Relaxed point defects in Ca3Al2Ge3O12 (Ia-3d)

Each is one defect in a periodic cell, named by the atoms that it adds and removes. Nearby atoms may have rearranged, and its site needn't be the most stable one. Unless it was free, the lattice is the bulk crystal's, which may come from another functional.

One interstitial Ru atom (Al8Ca12Ge12O48Ru, charge +2, atomic moments summing to 1.9 μB), loosely relaxed in r2SCAN:
81
Lattice="6.0583 -6.0583 -6.0583 -6.0583 6.0583 -6.0583 6.0583 6.0583 -6.0583" pbc="T T T"
O 7.388 3.63 -15.709
Ge 4.497 6.067 -15.174
O 3.377 7.29 -14.555
O 5.643 5.618 -13.896
Ru 5.07 2.042 -13.632
Ca 6.851 3.824 -13.634
O 8.645 2.616 -13.372
O 3.577 3.39 -13.389
O 2.408 9.464 -13.365
O 1.775 5.624 -12.708
O 0.544 1.75 -12.52
Ca 2.837 1.461 -12.07
Ge 9.095 1.469 -12.093
Ge 3.018 4.536 -12.087
Ca 3.018 7.559 -12.14
O 5.454 1.756 -11.7
O 0.582 7.795 -11.73
O 6.658 4.361 -11.559
O 1.736 -0.441 -11.542
O 7.809 0.379 -11.535
O 4.271 5.645 -11.524
O 2.417 3.405 -10.872
Ca -0.033 2.998 -10.604
Ge 6.033 3.051 -10.566
Ge 0.021 9.066 -10.645
O -0.436 0.569 -10.368
O 5.642 -0.616 -10.309
O 0.374 5.448 -10.338
O 9.464 -1.277 -9.675
O 3.431 1.248 -9.699
O 2.614 7.303 -9.686
O 7.263 2.397 -9.484
O 4.764 3.615 -9.479
O -1.275 8.488 -9.51
Ca 1.505 0.133 -9.177
Ge 4.511 -0.02 -9.073
Ca 7.544 -0.017 -9.069
Al 3.01 3.025 -9.085
Al 9.04 2.987 -9.075
Ca -1.57 5.864 -9.138
Ge 1.506 6.049 -9.123
Ca 4.528 6.049 -9.07
O 7.285 -2.441 -8.684
O 1.23 2.436 -8.702
O -1.281 3.574 -8.689
O 3.361 -1.261 -8.51
O 2.594 4.806 -8.5
O -3.435 7.297 -8.535
O 5.628 0.559 -7.825
O 6.433 5.44 -7.844
O 0.359 6.608 -7.822
Ge 6.039 -3.048 -7.576
Ge -0.02 3.011 -7.575
Ca 6.023 2.997 -7.577
O 3.586 2.601 -7.326
O 4.259 6.408 -6.654
O 1.766 0.333 -6.642
O -1.792 5.652 -6.617
O 0.586 4.258 -6.467
O 5.464 -1.799 -6.449
O -0.608 1.799 -6.43
Al 6.052 -0.018 -6.066
Ge 3.008 1.483 -6.08
Ge -3.05 4.513 -6.06
Ca 3.01 4.517 -6.083
Al 6.014 6.013 -6.076
Ca 3.161 -1.521 -5.975
Al -0.028 0.085 -5.997
Al -0.005 5.942 -5.986
O 5.423 4.236 -5.669
O 4.277 0.404 -5.45
O 3.596 -3.463 -4.783
O 2.412 2.615 -4.844
O -2.394 3.405 -4.839
Ca -0.008 3.023 -4.545
O 0.374 0.637 -4.255
O 2.586 -1.292 -3.609
Al -2.946 3.004 -3.096
Al 2.909 3.026 -3.108
Ge 1.482 -0.018 -3.034
O -1.232 2.423 -2.662

One interstitial Ru atom (Al8Ca12Ge12O48Ru, charge +4, atomic moments summing to 1.9 μB), loosely relaxed in r2SCAN:
81
Lattice="6.0583 -6.0583 -6.0583 -6.0583 6.0583 -6.0583 6.0583 6.0583 -6.0583" pbc="T T T"
Ru 5.332 4.54 -15.881
O 7.301 3.774 -15.562
Ge 4.849 6.789 -14.519
O 3.249 7.374 -14.504
O 5.651 5.303 -13.911
Ca 6.12 2.898 -13.464
O 8.526 2.631 -13.376
O 3.641 3.372 -13.414
O 2.418 9.545 -13.362
O 1.794 5.59 -12.737
O 0.589 1.79 -12.509
Ge 3.074 4.519 -12.163
Ca 2.973 7.568 -12.183
Al 6.034 -0.015 -12.059
Ca 3.052 1.509 -12.104
Ge 9.097 1.516 -12.084
Al 6.152 5.928 -12.021
O 0.651 7.761 -11.907
O 6.673 4.221 -11.672
O 5.459 1.744 -11.648
O 4.306 5.709 -11.605
O 1.741 -0.353 -11.515
O 7.837 0.384 -11.55
O 2.487 3.454 -10.876
Ca 0.036 3.101 -10.671
Ge 6.044 2.999 -10.536
O 5.684 -0.663 -10.345
O 0.355 5.495 -10.343
Ge 0.635 8.347 -10.307
O -0.424 0.514 -10.081
O 9.509 -1.357 -9.697
O 3.508 1.275 -9.697
O 2.196 7.448 -9.702
O 4.811 3.682 -9.471
O -0.985 8.564 -9.522
O 7.284 2.431 -9.437
Ge 4.619 0.019 -9.111
Ca 7.622 -0.043 -9.131
Al 3.097 3.034 -9.121
Al 8.988 3.094 -9.098
Ca -1.573 5.975 -9.061
Ca 4.538 6.064 -9.105
Al 3.133 -2.91 -9.004
Ca 1.692 0.12 -9.035
Ge 1.43 5.923 -9.011
O 1.294 2.492 -8.768
O 7.252 -2.472 -8.719
O -1.245 3.582 -8.743
O 3.483 -1.203 -8.482
O 2.671 4.836 -8.486
O -3.412 7.286 -8.509
O 5.718 0.586 -7.871
O 6.437 5.489 -7.903
O 0.33 6.585 -7.804
Ge 0.086 3.155 -7.669
Ge 6.023 -3.06 -7.591
Ca 6.024 3.061 -7.533
O 3.605 2.634 -7.318
O -0.604 1.63 -6.901
O 1.78 0.387 -6.629
O -1.779 5.623 -6.611
O 4.308 6.488 -6.626
O 5.438 -1.804 -6.497
O 0.611 4.242 -6.427
Al 6.057 -0.076 -6.167
Ge 3.072 1.502 -6.058
Ca 3.023 4.538 -6.074
Ca 3.064 -1.52 -6.034
Ge -3.067 4.559 -6.024
O 5.459 4.375 -5.646
O 4.328 0.398 -5.475
O 3.622 -3.438 -4.769
O 2.471 2.588 -4.789
O -2.509 3.369 -4.792
Ca -0.009 3.013 -4.56
O 0.373 0.63 -4.313
O 2.601 -1.237 -3.66
Ge 1.506 0.018 -3.074
Al 2.887 2.974 -2.994
O -1.274 2.389 -2.666
Al 0.045 0.043 -0.153

One interstitial Ru atom (Al8Ca12Ge12O48Ru), loosely relaxed in r2SCAN:
81
Lattice="6.0583 -6.0583 -6.0583 -6.0583 6.0583 -6.0583 6.0583 6.0583 -6.0583" pbc="T T T"
Ru 6.691 5.081 -15.877
Ge 4.566 5.994 -15.228
O 3.482 7.268 -14.582
O 5.733 5.459 -13.887
Ca 6.057 2.99 -13.656
O 3.609 3.411 -13.379
O 2.449 9.417 -13.39
O 8.527 2.648 -13.332
O 1.777 5.679 -12.71
O 0.581 1.758 -12.574
Ge 3.021 4.543 -12.151
Al 6.039 0.008 -12.119
Ca 2.959 1.487 -12.127
Ge 9.069 1.514 -12.103
Al 0.014 6.086 -12.112
Ca 3.013 7.556 -12.089
Al 6.041 6.026 -12.038
O 5.443 1.761 -11.74
O 6.626 4.255 -11.707
O 0.537 7.879 -11.728
O 4.276 5.646 -11.557
O 7.818 0.397 -11.529
O 2.436 3.429 -10.899
Ge -0.142 9.172 -10.659
Ca -0.017 3.049 -10.633
Ge 6.045 2.996 -10.616
O -0.483 0.734 -10.497
O 5.673 -0.599 -10.358
O 0.415 5.476 -10.344
O 3.474 1.275 -9.753
O 9.41 -1.255 -9.693
O 2.726 7.233 -9.683
O 7.311 2.407 -9.516
O 4.805 3.606 -9.491
O -1.331 8.447 -9.523
O 1.334 9.271 -9.407
Al 9.066 -3.019 -9.081
Ge 4.565 -0.005 -9.121
Ca 7.583 0.006 -9.089
Al 9.088 2.994 -9.101
Al 3.039 3.089 -9.142
Ca 4.542 6.018 -9.088
Ca -1.515 6.063 -9.087
Ge 1.527 6.072 -9.099
O 7.302 -2.417 -8.688
O 1.204 2.603 -8.736
O -1.291 3.649 -8.704
O 3.443 -1.217 -8.466
O 2.635 4.801 -8.505
O -3.453 7.303 -8.516
Ca 1.829 0.521 -8.426
O 5.664 0.586 -7.852
O 6.447 5.437 -7.885
O 0.397 6.627 -7.84
Ge 6.056 -3.01 -7.583
Ca 6.069 2.975 -7.617
Ge -0.061 3.077 -7.578
O 3.479 2.476 -7.353
O 4.212 6.476 -6.738
O -1.839 5.665 -6.64
O 5.483 -1.768 -6.452
O -0.55 1.766 -6.483
O 0.535 4.296 -6.449
O 1.801 0.356 -6.296
Al 5.933 6.052 -6.202
Ge -3.04 4.484 -6.087
Ca 2.946 4.538 -6.131
Ca 3.06 -1.549 -6.015
O 5.219 4.217 -5.951
Ge 3.083 1.527 -5.909
O -4.411 5.508 -5.546
O 4.319 0.373 -5.43
O 3.616 -3.435 -4.796
O 2.403 2.683 -4.78
O -2.427 3.426 -4.81
Ca -0.004 3.024 -4.542
O 0.324 0.605 -4.239
O 2.619 -1.259 -3.621
Ge 1.499 -0.005 -3.054
Al -2.982 2.992 -2.996
O -1.24 2.456 -2.641

One interstitial Ru atom (Al8Ca12Ge12O48Ru, charge -2, atomic moments summing to 1.9 μB), loosely relaxed in r2SCAN:
81
Lattice="6.0583 -6.0583 -6.0583 -6.0583 6.0583 -6.0583 6.0583 6.0583 -6.0583" pbc="T T T"
Ge 4.673 5.897 -15.268
O 7.543 3.84 -15.109
Al 3.052 9.004 -15.136
O 3.51 7.212 -14.65
O 5.687 5.573 -13.821
Ca 6.038 3.045 -13.69
O 2.459 9.439 -13.363
O 8.505 2.658 -13.296
O 3.607 3.442 -13.342
O 1.777 5.614 -12.707
O 0.617 1.858 -12.558
Al 6.093 0.007 -12.112
Ca 3.076 1.529 -12.135
Ge 9.072 1.554 -12.069
Ge 3.041 4.549 -12.096
Al -0.001 5.972 -12.106
Ca 2.936 7.574 -12.048
O 1.787 -0.295 -11.685
O 5.507 1.785 -11.727
O 6.626 4.307 -11.709
O 0.559 7.644 -11.705
O 7.871 0.383 -11.495
O 4.253 5.695 -11.499
O 2.451 3.413 -10.862
Ge -0.857 8.558 -10.856
Ca -0.013 3.034 -10.601
Ge 6.08 3.036 -10.602
O -0.409 0.725 -10.46
Ru 0.456 10.385 -10.542
O 5.712 -0.567 -10.353
O 0.423 5.395 -10.285
O 9.447 -1.336 -9.675
O 3.459 1.254 -9.733
O 2.622 7.366 -9.635
O 7.314 2.418 -9.476
O 4.822 3.615 -9.497
O -1.432 8.16 -9.162
Ca 7.642 -0.009 -9.065
Ge 4.614 0.053 -9.102
Al 3.032 3.051 -9.109
Ge 1.52 6.086 -9.081
Ca 4.519 6.068 -9.121
Al 3.089 -2.974 -8.989
Ca -1.544 5.928 -9.013
Ca 1.623 0.157 -8.802
O 7.291 -2.382 -8.683
O 1.224 2.473 -8.715
O -1.267 3.592 -8.67
O 2.65 4.829 -8.524
O 3.591 -1.19 -8.411
O -3.562 7.287 -8.418
O 6.415 5.525 -7.945
O 5.71 0.611 -7.838
O 0.43 6.629 -7.802
Ge 6.046 -2.979 -7.599
Ge -0.004 3.026 -7.563
Ca 6.056 3.041 -7.529
O 3.53 2.618 -7.409
O 4.237 6.639 -6.79
O -1.758 5.644 -6.627
O 1.855 0.502 -6.526
O 0.6 4.29 -6.472
O 5.467 -1.802 -6.437
O -0.624 1.824 -6.425
Ge -3.043 4.543 -6.07
Ca 3.038 4.537 -6.096
Ca 2.958 -1.492 -6.041
Al 0.014 0.064 -6.041
O 5.318 4.592 -6.045
Ge 3.238 1.61 -5.924
O 4.286 0.161 -5.4
O 3.612 -3.379 -4.782
O -2.465 3.476 -4.776
O 2.282 2.61 -4.729
Ca 0.005 3.062 -4.555
O 0.337 0.622 -4.305
O 2.592 -1.28 -3.601
Ge 1.487 0.009 -3.105
Al 2.951 2.965 -2.973
O -1.235 2.47 -2.664
Al -0.079 0.195 -0.209

One interstitial Ru atom (Al8Ca12Ge12O48Ru, charge -4), loosely relaxed in r2SCAN:
81
Lattice="6.0583 -6.0583 -6.0583 -6.0583 6.0583 -6.0583 6.0583 6.0583 -6.0583" pbc="T T T"
Ru 6.057 4.849 -15.889
Ge 4.135 6.156 -15.894
Al 8.986 2.965 -15.068
Al 3.045 9.058 -15.131
O 3.4 7.285 -14.569
O 6.146 5.306 -13.808
Ca 6.056 3.001 -13.61
O 3.553 3.44 -13.366
O 2.455 9.461 -13.38
O 8.629 2.5 -13.218
O 1.743 5.662 -12.691
O 0.64 1.865 -12.595
Ca 3.079 1.545 -12.132
Ge 3.034 4.576 -12.143
Al -0.012 6.04 -12.073
Ca 3 7.57 -12.135
Ge 9.256 1.372 -11.844
O 1.904 -0.294 -11.724
O 5.438 1.777 -11.694
O 0.536 7.782 -11.705
O 7.736 0.386 -11.57
O 6.716 4.262 -11.609
O 4.317 5.669 -11.619
O 2.483 3.466 -10.863
Ge -0.734 8.844 -10.801
Ge 6.075 3.004 -10.578
Ca 0.003 3.055 -10.62
O -0.028 0.762 -10.493
O 5.612 -0.605 -10.342
O 0.44 5.417 -10.313
O 9.069 -1.402 -9.726
O 3.498 1.317 -9.71
O 2.696 7.253 -9.725
O 7.299 2.399 -9.452
O 4.832 3.659 -9.492
O 1.185 9.301 -9.365
O -1.434 8.234 -9.187
Ge 4.506 -0.017 -9.097
Al 3.069 3.121 -9.097
Ca -1.531 5.993 -9.053
Ge 1.527 6.095 -9.086
Ca 4.553 6.066 -9.106
Ca 7.494 -0.018 -9.045
O 7.184 -2.43 -8.67
Ca 1.649 0.406 -8.741
O 1.266 2.621 -8.716
O -1.249 3.625 -8.647
O 3.352 -1.237 -8.521
O 2.662 4.859 -8.491
O -3.549 7.279 -8.416
O 6.457 5.468 -7.953
O 5.589 0.568 -7.818
O 0.392 6.598 -7.841
Ge 5.946 -3.018 -7.595
Ge 0.005 3.048 -7.556
Ca 6.08 3.057 -7.541
O 3.583 2.69 -7.384
O 4.391 6.506 -6.817
O -1.719 5.633 -6.666
O 5.43 -1.776 -6.459
O 1.973 0.55 -6.483
O -0.553 1.749 -6.5
O 0.596 4.266 -6.42
Ca 2.981 -1.524 -6.094
Al 0.123 -0.023 -6.11
Ge -3.005 4.534 -6.085
Al 0.005 6.056 -6.071
Ca 3.011 4.552 -6.049
Ge 3.326 1.67 -5.868
O 5.725 4.459 -5.848
O 4.321 0.207 -5.371
O 3.669 -3.232 -4.754
O -2.47 3.418 -4.819
O 2.252 2.525 -4.702
Ca -0.012 3.004 -4.55
O 0.336 0.581 -4.322
O 2.623 -1.26 -3.591
Ge 1.501 0.009 -3.118
Al 2.899 2.974 -2.978
O -1.31 2.461 -2.699
Al 0.122 0.113 -0.17

One interstitial Ru atom (Al8Ca12Ge12O48Ru, charge -3, atomic moments summing to 1 μB), loosely relaxed in r2SCAN:
81
Lattice="6.0583 -6.0583 -6.0583 -6.0583 6.0583 -6.0583 6.0583 6.0583 -6.0583" pbc="T T T"
Ge 4.723 5.816 -15.329
O 7.574 3.94 -15.092
Al 3.058 8.974 -15.134
O 3.525 7.186 -14.676
Ca 6.051 3.075 -13.756
O 5.687 5.596 -13.805
O 2.461 9.437 -13.356
O 8.49 2.659 -13.303
O 3.605 3.441 -13.345
O 1.783 5.602 -12.707
O 0.631 1.848 -12.557
Al 6.096 0.018 -12.12
Ca 3.076 1.528 -12.143
Ge 9.069 1.568 -12.068
Ge 3.054 4.549 -12.097
Al 0.003 5.962 -12.11
Ca 2.938 7.565 -12.057
O 5.51 1.795 -11.744
O 6.63 4.31 -11.713
O 0.57 7.627 -11.72
O 1.807 -0.304 -11.635
O 7.868 0.392 -11.503
O 4.254 5.698 -11.486
O 2.463 3.413 -10.86
Ge -0.828 8.539 -10.795
Ca -0.006 3.046 -10.603
Ge 6.084 3.038 -10.609
O -0.429 0.82 -10.467
Ru 0.347 10.381 -10.544
O 5.719 -0.557 -10.364
O 0.434 5.389 -10.282
O 9.381 -1.348 -9.675
O 3.476 1.262 -9.735
O 2.615 7.376 -9.638
O 7.307 2.416 -9.473
O 4.829 3.621 -9.501
Ca 7.656 -0.007 -9.06
Ge 4.63 0.062 -9.103
Al 3.04 3.05 -9.104
Ge 1.526 6.089 -9.082
Ca 4.525 6.078 -9.097
O -1.479 8.104 -9.133
Al 3.066 -2.947 -8.993
Ca -1.548 5.901 -9.018
Ca 1.623 0.133 -8.844
O 7.272 -2.391 -8.68
O 1.237 2.485 -8.715
O -1.266 3.58 -8.666
O 2.659 4.835 -8.522
O 3.647 -1.191 -8.396
O -3.591 7.286 -8.403
O 6.423 5.522 -7.926
O 5.724 0.617 -7.838
O 0.431 6.626 -7.809
Ge 6.036 -3.003 -7.598
Ge 0.003 3.016 -7.564
Ca 6.039 3.042 -7.51
O 3.539 2.62 -7.408
O 4.243 6.682 -6.795
O -1.755 5.644 -6.633
O 1.87 0.511 -6.528
O 0.595 4.292 -6.476
O 5.481 -1.814 -6.438
O -0.62 1.832 -6.412
Al 5.972 -5.873 -6.214
Ca 2.945 -1.485 -6.063
Ge -3.039 4.546 -6.064
Ca 3.024 4.53 -6.081
O 5.253 4.61 -6.099
Al 0.027 0.071 -6.046
Ge 3.274 1.607 -5.907
O 4.3 0.118 -5.392
O 3.591 -3.351 -4.788
O -2.465 3.469 -4.779
O 2.269 2.597 -4.73
Ca 0.003 3.068 -4.552
O 0.334 0.614 -4.3
O 2.585 -1.289 -3.592
Ge 1.481 -0.001 -3.096
Al 2.932 2.958 -2.977
O -1.249 2.466 -2.673

One interstitial Ru atom (Al8Ca12Ge12O48Ru, charge -1, atomic moments summing to 1 μB), loosely relaxed in r2SCAN:
81
Lattice="6.0583 -6.0583 -6.0583 -6.0583 6.0583 -6.0583 6.0583 6.0583 -6.0583" pbc="T T T"
Ge 4.571 6.064 -15.175
Al 3.007 2.988 -15.089
O 7.508 3.676 -15.144
Al 3.024 9.074 -15.133
O 3.416 7.282 -14.566
O 5.67 5.517 -13.886
Ca 6.038 3.002 -13.639
O 2.453 9.453 -13.391
O 8.523 2.643 -13.286
O 3.62 3.43 -13.339
O 1.77 5.589 -12.724
O 0.602 1.902 -12.528
Al 6.052 -0.026 -12.085
Ca 3.072 1.524 -12.128
Ge 3.037 4.538 -12.1
Ca 2.943 7.567 -12.069
Ge 9.058 1.537 -12.045
O 1.689 -0.208 -11.713
O 5.484 1.765 -11.708
O 6.617 4.298 -11.723
O 0.595 7.646 -11.742
O 7.855 0.366 -11.476
O 4.258 5.688 -11.526
O 2.444 3.421 -10.856
Ge -0.798 8.596 -10.929
Ru 0.804 10.319 -10.687
Ge 6.057 3.036 -10.605
Ca -0.016 3.061 -10.592
O -0.436 0.706 -10.37
O 5.694 -0.589 -10.327
O 0.394 5.424 -10.29
O 9.558 -1.303 -9.68
O 3.435 1.252 -9.714
O 2.625 7.33 -9.621
O 7.305 2.436 -9.494
O 4.807 3.621 -9.493
O -1.353 8.248 -9.212
Ge 4.573 0.027 -9.098
Ca 7.602 -0.016 -9.078
Al 3.023 3.055 -9.107
Ge 1.502 6.07 -9.062
Ca 4.52 6.059 -9.139
Al 3.137 -3.043 -8.985
Ca -1.551 5.969 -8.978
Ca 1.562 0.187 -8.86
O 7.323 -2.381 -8.7
O 1.227 2.489 -8.704
O -1.267 3.615 -8.678
O 2.642 4.822 -8.507
O 3.51 -1.217 -8.444
O -3.517 7.303 -8.445
O 6.399 5.564 -7.952
O 5.68 0.596 -7.846
O 0.401 6.605 -7.78
Ge 6.072 -2.944 -7.594
Ge -0.015 3.047 -7.562
Ca 6.09 3.048 -7.567
O 3.547 2.624 -7.385
O 4.225 6.585 -6.736
O 1.817 0.465 -6.573
O -1.83 5.602 -6.556
O -0.613 1.791 -6.471
O 5.436 -1.768 -6.447
O 0.6 4.279 -6.447
Al 5.974 -5.82 -6.248
Al 6.065 -0.073 -6.064
Al -0.007 0.035 -6.063
Ca 3.082 4.547 -6.08
Ca 2.981 -1.5 -6.039
Ge 3.133 1.582 -5.989
Ge -3.126 4.476 -5.989
O 5.454 4.595 -5.98
O 4.267 0.28 -5.419
O 3.61 -3.394 -4.763
O -2.358 3.397 -4.754
O 2.351 2.624 -4.747
Ca 0.011 3.029 -4.557
O 0.358 0.624 -4.333
O 2.597 -1.251 -3.621
Ge 1.488 0.033 -3.102
O -1.197 2.44 -2.629

One interstitial Ru atom (Al8Ca12Ge12O48Ru, charge +1, atomic moments summing to 1 μB), loosely relaxed in r2SCAN:
81
Lattice="6.0583 -6.0583 -6.0583 -6.0583 6.0583 -6.0583 6.0583 6.0583 -6.0583" pbc="T T T"
O 7.399 3.65 -15.727
Ge 4.506 6.076 -15.17
O 3.384 7.3 -14.554
O 5.652 5.651 -13.89
Ru 5.17 2.145 -13.633
Ca 6.854 3.83 -13.631
O 8.675 2.627 -13.373
O 3.563 3.415 -13.39
O 2.406 9.459 -13.357
O 1.774 5.642 -12.7
O 0.557 1.76 -12.516
Ca 2.919 1.466 -12.132
Ge 9.101 1.482 -12.094
Ge 3.023 4.543 -12.097
Ca 3.017 7.561 -12.13
O 5.417 1.747 -11.655
O 0.585 7.809 -11.731
O 1.748 -0.418 -11.548
O 7.813 0.396 -11.529
O 6.676 4.375 -11.536
O 4.273 5.656 -11.522
O 2.43 3.408 -10.876
Ca -0.016 3.017 -10.602
Ge 6.04 3.044 -10.572
Ge 0.009 9.072 -10.632
O -0.429 0.581 -10.366
O 5.653 -0.61 -10.31
O 0.375 5.463 -10.33
O 9.478 -1.269 -9.676
O 3.43 1.254 -9.685
O 2.623 7.306 -9.682
O 7.278 2.411 -9.475
O 4.776 3.618 -9.475
O -1.287 8.45 -9.549
Ca 1.513 0.129 -9.177
Ge 4.523 -0.01 -9.076
Ca 7.553 -0.011 -9.071
Al 3.02 3.032 -9.091
Al 9.05 3.003 -9.07
Ca -1.565 5.954 -9.073
Ge 1.509 6.056 -9.108
Ca 4.529 6.05 -9.074
O 7.296 -2.427 -8.686
O 1.235 2.447 -8.697
O -1.273 3.591 -8.689
O 3.379 -1.253 -8.513
O 2.608 4.807 -8.505
O -3.484 7.301 -8.537
O 5.64 0.569 -7.827
O 6.426 5.439 -7.848
O 0.382 6.594 -7.813
Ge 6.054 -3.04 -7.575
Ge -0.015 3.03 -7.572
Ca 6.031 3.006 -7.575
O 3.593 2.615 -7.319
O 4.266 6.417 -6.65
O 1.772 0.355 -6.633
O -1.792 5.608 -6.61
O 0.599 4.269 -6.459
O 5.472 -1.79 -6.449
O -0.603 1.816 -6.426
Al 6.057 -0.005 -6.056
Ge 3.016 1.498 -6.069
Ca 3.014 4.529 -6.075
Al 6.028 6.025 -6.076
Ca 3.155 -1.511 -5.97
Al -0.025 0.091 -5.999
Ge -3.055 4.505 -6.044
Al -0.021 5.974 -6.006
O 5.437 4.252 -5.672
O 4.28 0.405 -5.461
O 3.605 -3.454 -4.78
O 2.415 2.628 -4.836
O -2.391 3.396 -4.828
Ca 0.004 3.038 -4.542
O 0.364 0.644 -4.26
O 2.608 -1.276 -3.599
Al -2.943 3.008 -3.088
Al 2.942 3.013 -3.082
Ge 1.472 -0.023 -3.043
O -1.219 2.43 -2.662

One interstitial Ru atom (Al8Ca12Ge12O48Ru, charge +3, atomic moments summing to 0.9 μB), loosely relaxed in r2SCAN:
81
Lattice="6.0583 -6.0583 -6.0583 -6.0583 6.0583 -6.0583 6.0583 6.0583 -6.0583" pbc="T T T"
Ru 5.206 4.679 -15.73
O 7.307 3.664 -15.582
Ge 4.886 6.981 -14.487
O 3.232 7.408 -14.462
O 5.603 5.438 -13.864
Ca 6.142 2.879 -13.58
O 8.547 2.592 -13.368
O 3.632 3.384 -13.418
O 2.384 9.551 -13.361
O 1.787 5.592 -12.738
O 0.594 1.778 -12.508
Ge 3.073 4.525 -12.172
Al 6.048 0.015 -12.089
Ca 3.056 1.516 -12.124
Ge 9.122 1.499 -12.071
Ca 2.955 7.564 -12.085
Al 6.136 5.925 -12.026
O 0.662 7.723 -11.88
O 5.446 1.756 -11.708
O 6.677 4.213 -11.729
O 7.832 0.406 -11.551
O 4.308 5.695 -11.591
O 1.746 -0.373 -11.511
O 2.489 3.439 -10.891
Ca 0.058 3.099 -10.663
Ge 0.195 8.819 -10.661
Ge 6.033 3.002 -10.599
O 5.678 -0.628 -10.36
O 0.381 5.473 -10.358
O -0.435 0.654 -10.05
O 9.37 -1.31 -9.714
O 3.487 1.259 -9.688
O 2.536 7.352 -9.709
O 7.269 2.438 -9.48
O 4.809 3.666 -9.505
O -1.189 8.613 -9.522
Al 3.086 -3.031 -9.066
Ge 4.587 -0.021 -9.112
Ca 7.605 -0.017 -9.117
Ca 1.661 0.071 -9.066
Al 3.079 3.049 -9.126
Al 8.973 3.095 -9.097
Ca -1.541 6.013 -9.099
Ge 1.498 6.044 -9.099
Ca 4.509 6.062 -9.107
O 7.253 -2.475 -8.719
O 1.3 2.484 -8.735
O -1.233 3.556 -8.735
O 3.456 -1.267 -8.518
O 2.621 4.82 -8.492
O -3.428 7.288 -8.517
O 5.679 0.56 -7.858
O 6.434 5.462 -7.886
O 0.358 6.603 -7.852
Ge 0.126 3.224 -7.652
Ge 6.03 -3.063 -7.592
Ca 6.019 3.006 -7.621
O 3.621 2.637 -7.32
O -0.593 1.737 -6.82
O 1.773 0.369 -6.652
O -1.774 5.636 -6.653
O 5.437 -1.815 -6.487
O 4.336 6.417 -6.544
O 0.621 4.296 -6.398
Ca 3.063 -1.541 -6.069
Al 6.063 -0.093 -6.134
Ge 3.046 1.496 -6.08
Ca 2.992 4.536 -6.073
Ge -3.041 4.559 -6.046
O 5.522 4.214 -5.568
O 4.314 0.409 -5.476
O 3.619 -3.43 -4.764
O 2.412 2.578 -4.828
O -2.447 3.401 -4.824
Ca -0.024 3.017 -4.557
O 0.373 0.6 -4.31
O 2.608 -1.238 -3.656
Ge 1.5 0.007 -3.063
Al 2.906 2.986 -3.033
O -1.254 2.375 -2.654
Al 0.072 0.027 -0.137
